Relaxed crystal structures

K3NaRu2O8 (P-3m1), relaxed in r2SCAN:
{"group": "P-3m1", "cell": {"a": 5.915, "c": 7.634}, "sites": [["K", "1a", 0, 0, 0], ["K", "2d", "1/3", "2/3", 0.354], ["Na", "1b", 0, 0, 0.5], ["Ru", "2d", "1/3", "2/3", 0.7914], ["O", "2d", "1/3", "2/3", 0.02], ["O", "6i", 0.1744, 0.8256, 0.6973]]}
